Relaxed structures: In0.3125Ga0.6875As0.3125Sb0.6875/AlSb on GaSb(001)

Each layer is strained to the substrate's lattice, and an alloy is one quasirandom cell.

A superlattice of the two layers (Al24As6Ga17In7Sb42), relaxed in r2SCAN:
96
Lattice="8.6394 0 0 0 8.6394 0 0 0 36.9186" pbc="T T T"
Ga 0.015 4.327 0.622
Ga 4.312 4.318 0.615
Ga 4.38 8.611 0.789
In 8.582 8.619 0.785
Sb 6.478 4.389 2.094
Sb 2.169 4.304 2.159
As 6.384 8.535 2.247
Sb 2.251 0.016 2.385
In 6.462 2.099 3.699
Ga 6.444 6.508 3.671
Ga 2.182 2.249 3.831
Ga 2.185 6.397 3.758
Sb 8.617 6.39 5.193
Sb 4.335 6.383 5.275
Sb 0.047 2.265 5.371
Sb 4.279 2.277 5.408
Ga 8.559 4.4 6.936
In 0.044 8.58 6.878
In 4.27 8.609 6.937
Ga 4.416 4.375 6.983
Sb 2.16 4.36 8.448
As 6.495 4.445 8.362
Sb 6.5 8.535 8.556
Sb 2.129 8.626 8.683
In 6.553 2.317 9.926
Ga 6.478 6.338 9.995
Ga 2.075 2.233 10.05
Ga 2.17 6.425 10.102
As 8.625 6.346 11.347
As 4.338 6.429 11.417
Sb 4.265 2.179 11.532
As 0.055 2.284 11.46
Ga 0.031 4.36 12.817
In 8.573 8.592 12.803
Ga 4.296 4.446 12.9
Ga 4.39 8.485 12.882
Sb 6.501 4.417 14.314
As 6.402 8.51 14.323
Sb 2.144 4.368 14.42
Sb 2.233 8.599 14.423
In 6.452 2.055 15.808
Ga 2.183 2.166 15.899
Ga 6.477 6.56 15.85
Ga 2.143 6.485 15.982
Sb 4.343 6.491 17.442
Sb 0.064 2.137 17.463
Sb 4.253 2.156 17.512
Sb 8.599 6.515 17.452
Al 0.013 0.004 19.03
Al 4.329 4.341 19.006
Al 8.626 4.327 18.972
Al 4.303 8.625 19.023
Sb 2.149 4.338 20.535
Sb 6.476 0.01 20.556
Sb 6.486 4.316 20.552
Sb 2.16 8.623 20.587
Al 2.159 2.174 22.092
Al 6.476 2.163 22.11
Al 2.155 6.468 22.125
Al 6.481 6.483 22.098
Sb 0.002 2.164 23.65
Sb 4.314 2.166 23.654
Sb 4.325 6.476 23.657
Sb 8.631 6.478 23.661
Al 0 0.004 25.199
Al 4.319 0.002 25.202
Al 4.321 4.32 25.209
Al 8.637 4.318 25.205
Sb 2.156 -0.001 26.75
Sb 6.482 0.001 26.752
Sb 2.158 4.321 26.753
Sb 6.481 4.319 26.756
Al 2.156 2.159 28.298
Al 6.484 2.16 28.301
Al 2.155 6.48 28.302
Al 6.485 6.479 28.304
Sb 4.32 2.154 29.837
Sb 4.318 6.481 29.843
Sb 0.001 2.165 29.856
Sb 0.003 6.472 29.865
Al 4.325 0.001 31.392
Al 8.637 0.003 31.399
Al 0.008 4.314 31.427
Al 4.315 4.314 31.379
Sb 2.164 0.008 32.935
Sb 6.456 4.316 32.942
Sb 6.479 8.637 32.948
Sb 2.187 4.304 32.967
Al 2.187 2.137 34.526
Al 6.459 2.159 34.494
Al 2.184 6.493 34.479
Al 6.462 6.473 34.495
Sb 8.628 2.199 36.009
Sb 0.012 6.43 35.981
Sb 4.34 2.104 36.1
Sb 4.314 6.511 36.067
